Relaxed structures from a DFT study of interstitial H in amorphous In-Zn oxide (In:Zn = 1:5)

They can include metastable forms and reference structures, such as a clean host or a free molecule. Learned potentials proposed many of the starting structures, and made any amorphous part.

A periodic cell (In12O78Zn60), relaxed in r2SCAN:
150
Lattice="12.2446 0 0 0 12.2446 0 0 0 12.2446" pbc="T T T"
Zn 3.72 5.909 0.022
O 9.143 11.13 0.176
O 5.804 11.226 0.446
In 9.617 6.196 0.539
Zn 7.335 10.199 0.46
Zn 7.701 3.296 0.713
Zn 11.885 1.524 0.811
O 3.907 7.823 0.761
In 5.836 1.039 0.975
O 0.653 6.878 1.023
O 5.734 3.206 1.056
O 0.848 0.05 1.215
O 10.07 8.159 1.216
Zn 3.945 11.082 1.307
Zn 2.207 1.777 1.463
O 0.684 2.966 1.549
Zn 0.363 4.896 1.56
In 5.728 6.811 1.627
Zn 2.219 7.901 1.649
O 1.244 9.625 1.603
O 3.831 0.826 1.735
Zn 11.838 8.591 1.658
O 10.318 1.075 1.895
O 7.842 6.357 1.883
O 4.075 5.383 2.037
O 10.633 5.13 2.089
In 9.58 11.272 2.254
Zn 10.377 3.19 2.44
Zn 8.495 8.151 2.437
O 7.878 9.992 2.367
O 8.413 3.159 2.519
Zn 5.03 3.769 2.776
O 11.173 10.121 3.021
O 6.284 0.663 3.076
O 4.463 10.654 3.111
In 0.853 11.162 3.119
Zn 8.181 4.986 3.277
Zn 6.445 10.931 3.258
Zn 2.742 5.712 3.512
O 2.603 7.686 3.534
O 5.759 7.794 3.471
O 0.907 5.083 3.633
Zn 7.793 1.701 3.726
O 2.137 0.382 3.833
Zn 4.121 8.892 3.808
In 4.213 0.554 3.894
Zn 11.183 5.77 3.922
O 8.983 0.096 4.009
Zn 10.693 1.041 3.985
O 6.364 4.67 4.029
O 4.181 2.672 4.116
O 11.14 2.898 4.224
O 8.9 7.955 4.33
Zn 10.521 8.976 4.518
Zn 5.558 6.285 4.738
O 9.421 5.127 4.828
Zn 1.241 8.13 4.787
O 11.671 7.4 4.9
Zn 7.12 8.535 4.894
Zn 0.542 3.739 5.007
O 1.265 10.068 4.981
O 11.842 0.131 5.134
O 6.968 10.409 5.055
O 3.799 5.592 5.282
Zn 1.489 0.873 5.508
O 7.993 2.508 5.512
Zn 8.669 11.271 5.603
Zn 9.856 3.381 5.651
Zn 6.875 4.047 5.762
O 4.123 8.941 5.767
In 3.753 3.541 5.926
Zn 8.877 6.657 5.874
O 6.899 6.959 6.045
O 4.279 11.861 6.027
O 1.804 2.69 6.141
O 10.15 10.083 6.076
Zn 2.816 10.441 6.151
Zn 5.524 10.307 6.315
Zn 12.097 10.619 6.281
O 11.863 4.678 6.516
Zn 3.522 7.185 6.456
O 1.625 7.644 6.686
Zn 11.621 0.85 7.013
Zn 7.11 1.497 6.954
O 5.305 2.318 6.992
In 12.014 6.644 6.993
O 1.085 12.075 7.14
O 10.424 2.334 7.203
O 8.124 12.109 7.254
O 9.952 7.129 7.495
O 6.76 4.679 7.561
Zn 9.919 9.082 7.722
Zn 4.698 0.524 7.781
O 6.352 9.346 7.777
Zn 6.343 6.724 7.897
O 3.39 4.186 8.011
O 11.936 9.544 8.049
Zn 2.11 2.659 8.185
Zn 11.451 3.757 8.163
O 2.921 10.05 8.205
O 4.296 7.027 8.275
Zn 9.307 1.038 8.353
Zn 5.244 3.684 8.477
Zn 8.231 3.958 8.562
Zn 4.626 9.023 8.579
Zn 7.445 10.736 8.588
In 1.445 8.612 8.669
Zn 2.064 11.751 8.736
O 10.96 0.266 8.84
O 3.175 1.147 8.795
O 7.807 2.118 8.825
Zn 2.865 5.798 9.026
O 0.792 6.555 8.956
O 9.92 4.538 9.186
O 5.967 11.988 9.173
O 0.587 2.989 9.34
Zn 9.443 6.498 9.339
O 9.173 9.907 9.334
Zn 11.126 10.727 9.437
O 7.444 6.583 9.549
Zn 12.078 1.306 10.064
Zn 6.567 1.529 10.216
O 5.822 3.639 10.286
O 5.118 9.203 10.448
O 1.258 0.036 10.452
Zn 3.003 0.996 10.806
Zn 6.939 5.117 10.85
Zn 6.449 7.842 10.762
O 1.671 8.568 10.777
Zn 5.116 11.239 10.803
O 2.444 5.53 10.929
O 10.422 7.128 10.924
Zn 10.377 3.822 10.992
Zn 1.323 3.813 11.112
In 0.447 6.732 11.101
O 4.907 1.139 11.249
O 11.54 10.087 11.192
O 10.777 1.919 11.41
Zn 3.496 8.867 11.426
In 9.693 9.164 11.404
Zn 4.551 3.159 11.681
O 11.958 4.774 11.654
O 2.684 2.669 11.802
O 8.648 4.574 11.803
O 3.223 10.83 11.805
O 5.689 6.222 11.851
O 7.604 1.546 12.008
O 7.78 8.515 11.951
In 1.102 10.749 11.965
Zn 9.345 0.775 12.071

A periodic cell (HIn12O78Zn60, charge -1), relaxed in r2SCAN:
151
Lattice="12.2446 0 0 0 12.2446 0 0 0 12.2446" pbc="T T T"
Zn 3.703 5.758 0.035
O 9.156 11.168 0.068
O 5.771 11.274 0.308
Zn 7.364 10.325 0.415
In 9.715 6.124 0.541
Zn 7.887 3.162 0.68
O 3.83 7.738 0.735
Zn 11.95 1.631 0.81
In 5.909 1.069 0.899
O 0.568 6.963 0.986
O 0.858 0.082 1.133
O 5.938 3.203 1.134
O 10 8.083 1.14
Zn 3.942 11.143 1.225
O 1.019 3.085 1.348
Zn 11.77 8.78 1.31
O 1.35 9.682 1.542
O 3.914 0.868 1.643
In 5.718 6.778 1.607
Zn 0.352 5.014 1.665
Zn 2.15 7.878 1.666
O 7.827 6.347 1.85
Zn 2.159 1.58 1.851
O 10.512 1.154 2.028
In 9.621 11.426 2.116
O 10.636 5.076 2.152
O 4.135 5.369 2.154
Zn 8.475 8.176 2.347
O 7.933 10.057 2.297
Zn 10.335 3.14 2.433
O 8.405 3.14 2.555
Zn 5.069 3.722 2.809
O 11.116 10.076 2.817
O 6.313 0.622 3.013
O 4.48 10.631 3.018
In 0.785 11.14 3.05
Zn 8.123 4.989 3.243
Zn 6.467 10.891 3.196
O 5.717 7.766 3.448
O 2.587 7.664 3.536
O 2.224 0.43 3.589
O 0.907 5.142 3.614
Zn 2.777 5.689 3.555
Zn 7.777 1.678 3.721
Zn 4.094 8.889 3.754
In 4.304 0.525 3.87
O 8.988 0.1 3.974
O 6.347 4.675 4.047
Zn 11.064 5.792 3.97
Zn 10.681 1.063 4.081
O 4.214 2.627 4.189
O 11.117 2.928 4.225
O 8.878 7.953 4.262
Zn 10.493 9.013 4.377
O 12.014 12.175 4.649
Zn 5.483 6.255 4.743
Zn 1.185 8.149 4.736
O 9.319 5.121 4.841
Zn 7.082 8.493 4.793
Zn 0.488 3.802 4.944
O 11.621 7.428 4.864
O 1.298 10.073 4.946
O 6.943 10.37 5.002
Zn 1.446 0.804 5.255
O 3.748 5.487 5.367
O 7.9 2.476 5.511
Zn 8.648 11.231 5.526
Zn 9.746 3.337 5.587
O 4.149 8.868 5.725
Zn 6.813 4.037 5.771
Zn 8.826 6.697 5.852
O 1.628 2.61 5.965
In 3.593 3.403 6.032
O 6.845 6.977 6.022
O 10.181 10.097 5.986
O 4.282 11.821 5.976
Zn 2.842 10.358 6.077
Zn 12.026 10.815 6.187
Zn 5.534 10.258 6.291
O 11.749 4.734 6.429
Zn 3.453 7.144 6.439
O 1.573 7.667 6.646
In 11.963 6.681 6.945
Zn 7.072 1.451 6.969
O 10.446 2.165 7.01
O 0.958 12.202 7.017
O 5.22 2.27 7.07
Zn 0.056 1.63 7.202
O 8.094 12.028 7.192
O 9.925 7.193 7.444
O 6.655 4.698 7.54
Zn 9.981 9.178 7.704
Zn 4.653 0.458 7.779
O 6.279 9.342 7.806
Zn 6.29 6.725 7.87
Zn 11.146 3.845 8.027
Zn 9.421 0.933 8.147
O 11.895 9.705 8.106
O 2.877 10.034 8.093
O 3.28 4.076 8.171
O 4.199 6.976 8.271
Zn 5.19 3.709 8.496
Zn 4.53 8.97 8.52
In 1.368 8.659 8.619
Zn 7.464 10.691 8.58
Zn 1.942 11.712 8.618
O 7.848 2.03 8.723
Zn 7.998 3.912 8.707
O 0.276 2.706 8.797
O 3.175 0.92 8.904
O 0.71 6.61 8.912
Zn 2.224 2.664 9.022
Zn 2.743 5.795 9.062
O 9.758 4.547 9.161
O 5.982 11.973 9.194
Zn 9.381 6.546 9.252
O 9.114 9.803 9.322
O 7.402 6.645 9.512
O 10.359 0.268 9.645
Zn 11.247 10.794 9.658
O 0.739 11.787 10.118
Zn 12.131 1.353 10.21
Zn 6.627 1.495 10.156
O 6.103 3.708 10.18
O 4.988 9.143 10.407
Zn 6.379 7.851 10.737
O 1.661 8.618 10.718
Zn 5.142 11.102 10.692
O 10.359 7.085 10.85
O 1.76 2.142 10.92
Zn 10.402 3.856 10.929
Zn 7.061 5.232 10.919
Zn 3.151 0.811 10.965
O 2.272 5.58 10.953
In 0.378 6.761 11.067
O 4.942 1.462 11.237
In 9.575 9.087 11.343
Zn 9.41 0.639 11.362
Zn 3.428 8.778 11.424
O 10.825 2.075 11.539
O 11.524 9.776 11.509
O 3.213 11.078 11.648
Zn 4.87 3.376 11.69
Zn 1.404 3.838 11.703
O 11.888 4.839 11.728
O 8.688 4.564 11.822
O 5.662 6.215 11.826
O 7.709 1.475 11.898
O 7.64 8.582 11.946
In 1.101 10.743 11.906
H 3.497 3.957 12.219

A periodic cell (HIn12O78Zn60, charge -1), relaxed in HSE06:
151
Lattice="12.2446 0 0 0 12.2446 0 0 0 12.2446" pbc="T T T"
Zn 3.701 5.784 0.014
O 9.178 11.181 0.082
O 5.78 11.281 0.306
Zn 7.387 10.346 0.413
In 9.703 6.138 0.545
Zn 7.879 3.159 0.677
O 3.816 7.736 0.734
Zn 11.953 1.634 0.815
In 5.902 1.069 0.896
O 0.563 6.972 0.972
O 0.855 0.081 1.143
O 5.937 3.189 1.142
O 9.991 8.084 1.133
Zn 3.955 11.152 1.228
Zn 11.763 8.793 1.282
O 1.021 3.085 1.352
O 1.349 9.696 1.542
O 3.918 0.871 1.644
In 5.697 6.758 1.623
Zn 0.336 5.021 1.659
Zn 2.137 7.888 1.666
O 7.809 6.361 1.845
Zn 2.155 1.569 1.859
O 10.506 1.159 2.022
O 10.623 5.088 2.145
In 9.63 11.425 2.118
O 4.133 5.367 2.17
Zn 8.471 8.186 2.341
O 7.938 10.069 2.293
Zn 10.326 3.15 2.448
O 8.403 3.145 2.551
Zn 5.065 3.719 2.818
O 11.117 10.082 2.812
O 6.307 0.625 3.009
O 4.487 10.631 3.022
In 0.788 11.134 3.051
Zn 8.12 4.995 3.235
Zn 6.473 10.897 3.2
O 5.712 7.76 3.443
O 2.576 7.666 3.534
O 2.238 0.407 3.587
O 0.896 5.141 3.611
Zn 2.769 5.694 3.568
Zn 7.781 1.674 3.712
Zn 4.095 8.884 3.753
In 4.308 0.52 3.861
O 8.994 0.097 3.965
O 6.348 4.679 4.046
Zn 11.062 5.794 3.968
Zn 10.693 1.056 4.06
O 4.218 2.611 4.2
O 11.112 2.925 4.228
O 8.878 7.957 4.256
Zn 10.495 9.012 4.378
O 12.029 12.18 4.63
Zn 5.484 6.253 4.742
Zn 1.183 8.151 4.746
O 9.316 5.123 4.842
Zn 7.081 8.481 4.789
Zn 0.483 3.803 4.947
O 11.618 7.426 4.872
O 1.297 10.074 4.945
O 6.949 10.357 4.999
Zn 1.462 0.795 5.25
O 3.75 5.476 5.373
O 7.903 2.472 5.504
Zn 8.648 11.231 5.524
Zn 9.747 3.332 5.583
O 4.146 8.859 5.721
Zn 6.843 4.045 5.76
Zn 8.836 6.706 5.848
O 1.639 2.608 5.947
In 3.598 3.392 6.03
O 6.85 6.97 6.025
O 10.191 10.102 5.983
O 4.276 11.817 5.973
Zn 2.844 10.345 6.083
Zn 12.03 10.824 6.176
Zn 5.531 10.257 6.275
O 11.752 4.735 6.439
Zn 3.444 7.139 6.443
O 1.562 7.656 6.654
In 11.963 6.674 6.942
Zn 7.077 1.461 6.968
O 10.447 2.173 7.017
O 0.95 12.21 7.01
O 5.21 2.257 7.071
Zn 0.061 1.647 7.188
O 8.096 12.032 7.188
O 9.94 7.194 7.446
O 6.664 4.686 7.533
Zn 10.007 9.179 7.705
Zn 4.641 0.452 7.784
O 6.264 9.361 7.804
Zn 6.289 6.701 7.871
Zn 11.145 3.84 8.035
O 11.907 9.715 8.119
O 2.857 10.015 8.095
Zn 9.416 0.939 8.152
O 3.285 4.062 8.162
O 4.199 6.967 8.265
Zn 5.199 3.7 8.487
Zn 4.526 8.961 8.518
In 1.354 8.649 8.623
Zn 7.466 10.694 8.569
Zn 1.917 11.698 8.614
O 7.839 2.025 8.725
Zn 7.99 3.903 8.729
O 0.283 2.702 8.79
O 3.161 0.895 8.906
O 0.698 6.61 8.908
Zn 2.229 2.648 9.017
Zn 2.738 5.782 9.049
O 9.755 4.542 9.169
O 5.981 11.97 9.203
Zn 9.384 6.539 9.257
O 9.136 9.811 9.321
O 7.4 6.643 9.516
O 10.359 0.279 9.648
Zn 11.242 10.805 9.666
O 0.735 11.786 10.134
Zn 12.131 1.359 10.205
Zn 6.628 1.478 10.164
O 6.11 3.721 10.176
O 4.974 9.133 10.405
Zn 6.38 7.858 10.746
O 1.648 8.597 10.707
Zn 5.146 11.084 10.697
O 1.769 2.144 10.918
Zn 10.404 3.871 10.947
Zn 7.054 5.246 10.932
O 2.271 5.575 10.939
O 10.364 7.084 10.858
Zn 3.152 0.805 10.957
In 0.387 6.749 11.064
O 4.939 1.462 11.241
In 9.587 9.086 11.333
Zn 9.421 0.649 11.374
Zn 3.41 8.792 11.426
O 10.835 2.083 11.541
O 11.524 9.784 11.534
Zn 4.885 3.371 11.694
Zn 1.413 3.831 11.708
O 11.903 4.843 11.733
O 3.203 11.064 11.658
O 8.688 4.578 11.836
O 5.665 6.232 11.845
O 7.703 1.47 11.904
O 7.657 8.619 11.911
In 1.093 10.761 11.92
H 3.508 3.979 12.223

A periodic cell (In12O78Zn60), relaxed in r2SCAN:
150
Lattice="12.2446 0 0 0 12.2446 0 0 0 12.2446" pbc="T T T"
O 9.154 11.133 0.067
Zn 3.463 5.751 0.261
O 5.805 11.338 0.272
Zn 7.318 10.24 0.375
In 9.815 6.084 0.509
Zn 7.917 3.217 0.687
Zn 11.913 1.57 0.829
O 3.903 7.692 0.783
In 5.895 1.118 0.895
O 0.649 6.914 1.012
O 10.032 8.053 1.131
O 0.854 0.058 1.162
Zn 3.996 11.156 1.231
O 5.974 3.204 1.263
Zn 11.797 8.762 1.348
O 0.962 3.067 1.404
In 5.694 6.617 1.632
O 1.359 9.665 1.569
O 3.909 0.882 1.652
Zn 2.201 7.908 1.706
Zn 0.375 5.012 1.777
O 7.811 6.344 1.814
Zn 2.135 1.55 1.879
O 10.485 1.122 2.043
In 9.6 11.383 2.114
O 10.644 5.081 2.2
O 3.961 5.249 2.152
Zn 8.492 8.13 2.334
O 7.904 9.998 2.257
Zn 10.368 3.13 2.463
O 8.442 3.142 2.555
O 11.11 10.05 2.839
Zn 5.02 3.673 2.882
O 6.309 0.605 3.015
O 4.495 10.61 3.022
In 0.776 11.125 3.081
Zn 8.136 4.991 3.218
Zn 6.491 10.886 3.202
O 5.677 7.693 3.439
O 2.23 0.4 3.615
Zn 2.733 5.67 3.645
O 2.594 7.648 3.578
Zn 7.785 1.663 3.69
O 0.875 5.131 3.706
Zn 4.112 8.874 3.784
In 4.312 0.493 3.892
O 8.968 0.053 3.964
O 6.326 4.714 3.996
Zn 11.032 5.782 4.032
Zn 10.657 1.028 4.092
O 4.205 2.586 4.253
O 11.117 2.892 4.255
O 8.888 7.92 4.254
Zn 10.489 8.997 4.417
Zn 7.076 8.449 4.716
O 12.008 12.165 4.675
Zn 5.464 6.246 4.802
Zn 1.178 8.139 4.765
O 9.276 5.102 4.875
O 11.621 7.421 4.896
Zn 0.474 3.761 5.004
O 1.292 10.059 4.976
O 6.944 10.318 5.012
Zn 1.445 0.782 5.279
O 3.737 5.461 5.413
O 7.907 2.469 5.475
Zn 8.645 11.199 5.526
Zn 9.748 3.312 5.608
Zn 6.891 4.077 5.699
O 4.155 8.841 5.769
Zn 8.811 6.696 5.886
O 1.629 2.576 6.018
O 6.832 7.003 6.038
O 10.178 10.081 6.038
O 4.297 11.78 6.014
In 3.595 3.374 6.088
Zn 2.839 10.348 6.101
Zn 12.011 10.806 6.206
Zn 5.554 10.2 6.316
O 11.738 4.721 6.465
Zn 3.427 7.118 6.478
O 1.559 7.666 6.692
Zn 7.08 1.514 6.966
O 10.471 2.137 7.024
In 11.971 6.667 6.975
O 5.21 2.25 7.107
O 0.959 12.157 7.054
Zn 0.081 1.603 7.236
O 8.094 12.07 7.152
O 9.95 7.193 7.446
O 6.663 4.664 7.473
Zn 4.633 0.467 7.79
Zn 6.221 6.592 7.845
Zn 9.922 9.18 7.768
O 6.283 9.376 7.927
Zn 11.143 3.808 8.05
O 2.851 10.016 8.118
Zn 9.441 0.933 8.167
O 3.3 4.053 8.226
O 11.846 9.63 8.206
O 4.194 6.942 8.305
Zn 5.216 3.694 8.513
Zn 4.474 8.94 8.525
Zn 7.422 10.889 8.545
O 7.874 2.01 8.727
In 1.366 8.633 8.677
Zn 1.977 11.719 8.656
O 0.277 2.677 8.839
Zn 7.956 3.919 8.794
O 3.19 0.924 8.968
O 0.799 6.55 8.98
Zn 2.229 2.659 9.082
Zn 2.746 5.74 9.129
O 9.756 4.529 9.162
Zn 9.45 6.514 9.242
O 8.833 9.639 9.327
O 5.952 12.061 9.254
O 7.457 6.73 9.402
O 10.319 0.164 9.665
Zn 11.352 10.792 9.709
Zn 6.992 8.584 9.919
O 6.325 3.866 10.066
Zn 12.142 1.328 10.242
Zn 6.628 1.555 10.176
O 0.772 11.792 10.159
O 5.086 9.163 10.37
Zn 5.085 11.094 10.682
O 10.42 7.119 10.82
O 1.794 8.536 10.766
Zn 10.31 3.813 10.923
Zn 7.038 5.584 10.904
Zn 3.234 0.912 11.039
O 1.767 2.157 10.982
O 2.299 5.366 11.071
In 0.401 6.737 11.104
O 4.934 1.798 11.269
Zn 9.38 0.613 11.373
Zn 3.618 8.577 11.371
In 9.637 9.096 11.387
O 10.816 2.052 11.533
O 11.606 9.748 11.514
Zn 5.255 3.666 11.737
Zn 1.189 3.772 11.748
O 3.252 11.192 11.658
O 8.636 4.643 11.799
O 11.766 4.864 11.755
O 7.64 8.567 11.761
O 7.713 1.522 11.908
In 1.189 10.729 11.936
O 5.438 5.635 12.008

A periodic cell (HIn12O78Zn60, charge +1), relaxed in r2SCAN:
151
Lattice="12.2446 0 0 0 12.2446 0 0 0 12.2446" pbc="T T T"
Zn 3.827 5.986 0.03
O 9.202 11.131 0.102
O 5.804 11.186 0.406
In 9.658 6.13 0.543
Zn 7.431 10.332 0.463
Zn 7.717 3.214 0.635
O 3.983 7.863 0.795
In 5.902 1.013 0.911
Zn 11.938 1.633 0.884
O 5.697 3.188 0.982
O 0.65 6.922 1.035
O 10.085 8.123 1.125
O 0.814 0.062 1.214
O 1.109 3.059 1.292
In 6.155 7.388 1.267
Zn 3.963 11.086 1.29
Zn 0.318 4.965 1.646
Zn 11.853 8.628 1.574
O 1.312 9.641 1.596
O 3.919 0.82 1.68
H 2.852 4.243 1.729
Zn 2.246 7.893 1.657
Zn 2.158 1.495 1.899
O 7.962 6.423 1.901
O 10.465 1.17 2.047
O 3.497 4.942 1.953
O 10.615 5.056 2.106
In 9.658 11.41 2.179
O 7.983 10.028 2.342
Zn 10.214 3.145 2.462
O 8.279 3.156 2.5
Zn 8.723 8.215 2.495
Zn 5.039 3.626 2.761
O 11.123 10.034 2.912
O 6.324 0.634 3.03
O 4.517 10.613 3.078
In 0.792 11.116 3.121
Zn 8.075 4.997 3.25
Zn 6.508 10.906 3.226
O 5.763 7.753 3.311
O 2.609 7.633 3.539
O 2.229 0.397 3.649
O 0.782 5.079 3.626
Zn 7.791 1.684 3.744
Zn 2.606 5.685 3.68
Zn 4.143 8.847 3.75
In 4.315 0.489 3.909
O 8.989 0.094 4.003
O 6.266 4.622 3.969
Zn 11.054 5.769 3.968
Zn 10.682 1.062 4.117
O 4.155 2.605 4.164
O 11.055 2.928 4.237
O 8.94 7.976 4.377
Zn 10.572 9.011 4.529
Zn 5.473 6.259 4.603
O 12.005 12.167 4.692
O 9.316 5.114 4.83
Zn 1.239 8.157 4.789
Zn 7.088 8.472 4.752
O 11.677 7.399 4.883
Zn 0.436 3.75 4.982
O 1.307 10.073 5.016
O 6.972 10.343 5.023
Zn 1.437 0.778 5.31
O 3.75 5.502 5.307
O 7.954 2.497 5.529
Zn 8.664 11.215 5.549
Zn 9.791 3.365 5.686
Zn 6.781 4.015 5.722
O 4.174 8.834 5.72
Zn 8.822 6.658 5.889
O 6.822 6.93 5.93
O 1.622 2.603 6.003
In 3.6 3.411 6.006
O 4.323 11.782 5.99
O 10.192 10.113 6.079
Zn 2.883 10.339 6.102
Zn 5.565 10.195 6.306
Zn 12.031 10.84 6.263
O 11.771 4.699 6.503
Zn 3.499 7.119 6.471
O 1.609 7.646 6.692
Zn 7.112 1.446 6.974
O 5.273 2.294 6.999
In 12.005 6.656 6.969
O 10.549 2.242 7.149
O 0.912 12.242 7.102
O 8.157 12.038 7.214
Zn 0.188 1.756 7.302
O 6.751 4.717 7.505
O 9.952 7.159 7.47
Zn 9.981 9.12 7.737
Zn 4.705 0.463 7.75
Zn 6.323 6.797 7.809
O 6.33 9.236 7.813
Zn 9.456 0.965 8.145
O 3.361 4.163 8.079
O 11.93 9.718 8.135
O 2.871 10.051 8.132
Zn 11.311 3.884 8.184
O 4.249 7.017 8.296
Zn 5.272 3.732 8.422
Zn 8.151 3.928 8.566
Zn 4.541 9.023 8.555
Zn 7.476 10.672 8.552
Zn 1.951 11.741 8.638
O 7.884 2.069 8.734
In 1.39 8.642 8.667
O 3.213 0.957 8.832
O 0.457 2.737 9.02
Zn 2.435 2.737 9.033
O 0.763 6.578 8.97
Zn 2.843 5.814 9.111
O 6.036 11.95 9.109
O 9.835 4.561 9.21
Zn 9.414 6.538 9.294
O 9.104 9.749 9.383
O 7.421 6.623 9.489
Zn 11.088 10.747 9.576
O 10.373 0.258 9.668
Zn 6.643 1.505 10.133
Zn 11.994 1.305 10.165
O 5.934 3.63 10.206
O 5.074 9.233 10.417
O 1.132 12.198 10.388
Zn 6.464 7.929 10.549
Zn 5.223 11.233 10.744
Zn 6.959 5.15 10.824
O 1.708 8.586 10.768
Zn 3.045 0.7 10.886
O 10.365 7.084 10.909
O 2.768 2.708 11.03
Zn 10.371 3.861 11.003
O 2.442 5.586 11.036
In 0.457 6.76 11.113
O 4.98 1.103 11.197
O 11.548 9.903 11.273
Zn 9.404 0.648 11.442
Zn 3.489 8.919 11.45
In 9.637 9.082 11.427
Zn 4.604 3.085 11.546
O 10.848 2.072 11.571
Zn 1.394 3.843 11.629
O 11.961 4.812 11.692
O 8.624 4.569 11.799
O 5.71 6.23 11.835
O 3.194 10.942 11.77
O 7.691 1.474 11.915
In 1.063 10.74 11.965
O 7.54 8.486 12.086

A periodic cell (HIn12O78Zn60, charge +1), relaxed in HSE06:
151
Lattice="12.2446 0 0 0 12.2446 0 0 0 12.2446" pbc="T T T"
Zn 3.814 6.005 0.05
O 9.211 11.131 0.113
O 5.812 11.192 0.403
In 9.646 6.142 0.546
Zn 7.441 10.34 0.469
Zn 7.711 3.208 0.634
O 3.975 7.876 0.799
In 5.896 1.01 0.908
Zn 11.94 1.639 0.886
O 5.694 3.173 0.982
O 0.65 6.939 1.018
O 10.077 8.125 1.116
O 0.813 0.068 1.224
O 1.117 3.065 1.294
In 6.154 7.394 1.266
Zn 3.976 11.098 1.288
Zn 11.847 8.654 1.53
Zn 0.305 4.982 1.64
O 1.31 9.661 1.598
O 3.926 0.825 1.683
H 2.839 4.241 1.736
Zn 2.234 7.91 1.663
Zn 2.158 1.485 1.906
O 7.957 6.437 1.895
O 10.46 1.171 2.038
O 3.487 4.933 1.956
O 10.605 5.067 2.098
In 9.662 11.41 2.179
O 7.987 10.041 2.343
O 8.277 3.161 2.498
Zn 10.206 3.155 2.473
Zn 8.722 8.227 2.486
Zn 5.036 3.618 2.766
O 11.121 10.043 2.903
O 6.318 0.637 3.025
O 4.523 10.614 3.079
In 0.792 11.113 3.125
Zn 8.072 5.004 3.24
Zn 6.512 10.913 3.233
O 5.765 7.751 3.3
O 2.602 7.633 3.54
O 2.242 0.376 3.645
O 0.776 5.083 3.623
Zn 7.794 1.678 3.735
Zn 2.601 5.686 3.68
Zn 4.146 8.844 3.746
In 4.317 0.484 3.901
O 8.996 0.091 3.994
O 6.265 4.627 3.965
Zn 11.052 5.771 3.968
Zn 10.694 1.056 4.093
O 4.164 2.59 4.177
O 11.053 2.924 4.235
O 8.945 7.981 4.367
Zn 10.577 9.012 4.528
Zn 5.477 6.26 4.602
Zn 7.093 8.461 4.748
O 12.019 12.173 4.675
O 9.311 5.115 4.831
Zn 1.236 8.158 4.797
O 11.674 7.397 4.894
Zn 0.431 3.755 4.982
O 1.304 10.073 5.013
O 6.98 10.332 5.021
Zn 1.451 0.773 5.302
O 3.751 5.491 5.305
O 7.953 2.494 5.521
Zn 8.67 11.212 5.547
Zn 9.79 3.354 5.676
Zn 6.811 4.028 5.71
O 4.172 8.825 5.714
Zn 8.838 6.671 5.883
O 6.83 6.925 5.932
O 1.632 2.604 5.983
In 3.605 3.401 6.006
O 4.316 11.78 5.984
O 10.207 10.114 6.081
Zn 2.884 10.324 6.107
Zn 5.562 10.198 6.288
Zn 12.036 10.852 6.255
O 11.778 4.704 6.51
Zn 3.488 7.114 6.469
O 1.597 7.639 6.699
Zn 7.117 1.455 6.975
O 5.262 2.28 7.004
In 12.006 6.65 6.968
O 0.912 0.005 7.091
O 10.55 2.245 7.148
O 8.162 12.04 7.208
Zn 0.195 1.768 7.285
O 6.758 4.705 7.5
O 9.969 7.164 7.476
Zn 10.014 9.127 7.75
Zn 4.689 0.458 7.754
Zn 6.318 6.771 7.808
O 6.318 9.259 7.807
Zn 9.456 0.964 8.148
O 3.364 4.148 8.073
O 2.856 10.034 8.132
Zn 11.302 3.88 8.182
O 11.94 9.734 8.165
O 4.25 7.007 8.287
Zn 5.278 3.723 8.414
Zn 7.475 10.677 8.541
Zn 8.148 3.917 8.58
Zn 4.539 9.013 8.551
Zn 1.929 11.729 8.634
O 7.884 2.063 8.732
In 1.379 8.634 8.668
O 3.197 0.936 8.838
O 0.455 2.729 9.006
Zn 2.432 2.725 9.033
O 0.755 6.581 8.967
Zn 2.846 5.803 9.108
O 6.04 11.956 9.113
O 9.832 4.559 9.215
Zn 9.411 6.535 9.299
O 9.115 9.744 9.397
O 7.411 6.621 9.493
Zn 11.096 10.746 9.621
O 10.368 0.255 9.674
Zn 6.649 1.491 10.138
Zn 11.985 1.308 10.154
O 5.943 3.632 10.2
O 5.063 9.23 10.413
O 1.11 12.184 10.388
Zn 6.46 7.931 10.56
Zn 5.227 11.227 10.744
Zn 6.947 5.16 10.842
O 1.705 8.562 10.751
Zn 3.039 0.698 10.88
O 10.354 7.085 10.92
O 2.77 2.702 11.024
Zn 10.377 3.878 11.017
O 2.451 5.582 11.036
In 0.471 6.75 11.107
O 4.979 1.091 11.201
O 11.551 9.901 11.326
Zn 3.475 8.929 11.447
In 9.637 9.078 11.429
Zn 9.411 0.653 11.455
Zn 4.615 3.063 11.531
O 10.857 2.079 11.571
Zn 1.412 3.847 11.644
O 11.975 4.822 11.694
O 8.623 4.579 11.812
O 3.179 10.945 11.775
O 7.686 1.467 11.922
O 5.702 6.237 11.856
In 1.06 10.765 11.981
O 7.531 8.493 12.096
